Relaxed surfaces of LaRh3B (Pm-3m)

Miller indices refer to the conventional cell with roughly a = 4.3 Å. A slab's termination, or an adsorbate's site, needn't be the most stable one. Unless it was free, the lattice is the bulk crystal's, which may come from another functional.

A (100) slab (2 B, 2 La and 6 Rh atoms), relaxed in RPBE with the first 5 atoms held:
10
Lattice="4.3084 0 0 0 4.3084 0 0 0 22.1026" pbc="T T F"
B 2.154 2.154 6.576
Rh 2.154 0 6.691
Rh 0 2.154 6.691
La 0 0 8.724
Rh 2.154 2.154 8.724
B 2.154 2.154 10.84
Rh 2.154 0 10.986
Rh 0 2.154 10.986
Rh 2.154 2.154 12.898
La 0 0 13.082

A (100) slab with N added as an adsorbate (4 B, 4 La, 1 N and 12 Rh atoms), relaxed in RPBE with the first 10 atoms held:
21
Lattice="4.3084 4.3084 0 -4.3084 4.3084 0 0 0 22.1026" pbc="T T F"
La 0 0 6.59
La 0 4.308 6.59
Rh -2.154 2.154 6.708
Rh 2.154 2.154 6.708
B -2.154 2.154 8.724
Rh 0 2.154 8.724
B 2.154 2.154 8.724
Rh -2.154 4.308 8.724
Rh 2.154 4.308 8.724
Rh 0 6.463 8.724
La -0.011 0.011 10.904
Rh -2.15 2.15 10.872
La -0.002 4.311 10.885
Rh -2.148 6.456 10.878
Rh -2.175 4.297 12.887
Rh 0.011 6.483 12.887
B -2.19 2.19 13.09
Rh -0.135 2.173 13.059
Rh 2.136 4.444 13.059
B -2.045 6.354 13.349
N 1.407 2.902 14.07

A (100) slab with N added as an adsorbate (4 B, 4 La, 1 N and 12 Rh atoms), relaxed in RPBE with the first 10 atoms held:
21
Lattice="4.3084 4.3084 0 -4.3084 4.3084 0 0 0 22.1026" pbc="T T F"
La 0 0 6.59
La 0 4.308 6.59
Rh -2.154 2.154 6.708
Rh 2.154 2.154 6.708
B -2.154 2.154 8.724
Rh 0 2.154 8.724
B 2.154 2.154 8.724
Rh -2.154 4.308 8.724
Rh 2.154 4.308 8.724
Rh 0 6.463 8.724
La 0 0 10.805
Rh -2.153 2.155 10.911
Rh 2.153 2.155 10.911
La 0 4.309 10.921
B -2.154 6.461 13.009
B 2.154 6.461 13.009
Rh 0 1.951 13.134
Rh -2.357 4.307 13.134
Rh 2.357 4.307 13.134
Rh 0 6.665 13.134
N 0 8.616 13.65

A (100) slab with N added as an adsorbate (4 B, 4 La, 1 N and 12 Rh atoms), relaxed in RPBE with the first 10 atoms held:
21
Lattice="4.3084 4.3084 0 -4.3084 4.3084 0 0 0 22.1026" pbc="T T F"
B -2.154 2.154 6.576
B 2.154 2.154 6.576
Rh 0 2.154 6.691
Rh -2.154 4.308 6.691
Rh 2.154 4.308 6.691
Rh 0 6.463 6.691
La 0 0 8.724
Rh -2.154 2.154 8.724
Rh 2.154 2.154 8.724
La 0 4.308 8.724
Rh 2.154 4.308 10.784
B -2.154 2.161 10.858
B -2.154 6.455 10.858
Rh 0 2.154 10.979
Rh 0 6.463 10.979
Rh -2.154 4.308 11.052
Rh 2.154 2.517 12.897
Rh 2.154 6.1 12.897
La -4.098 4.308 13.256
La -0.21 4.308 13.256
N 2.154 4.308 13.878

A (100) slab with O added as an adsorbate (4 B, 4 La, 1 O and 12 Rh atoms), relaxed in RPBE with the first 10 atoms held:
21
Lattice="4.3084 4.3084 0 -4.3084 4.3084 0 0 0 22.1026" pbc="T T F"
B -2.154 2.154 6.576
B 2.154 2.154 6.576
Rh 0 2.154 6.691
Rh -2.154 4.308 6.691
Rh 2.154 4.308 6.691
Rh 0 6.463 6.691
La 0 0 8.724
Rh -2.154 2.154 8.724
Rh 2.154 2.154 8.724
La 0 4.308 8.724
B -2.129 2.153 10.843
B 2.129 2.153 10.843
Rh 0 6.462 10.835
Rh -2.154 4.307 10.95
Rh 2.154 4.307 10.95
Rh 0 2.153 11.07
Rh -2 6.462 12.869
Rh 2 6.462 12.869
La 0 0.019 13.227
La 0 4.288 13.228
O 0 6.461 14.075
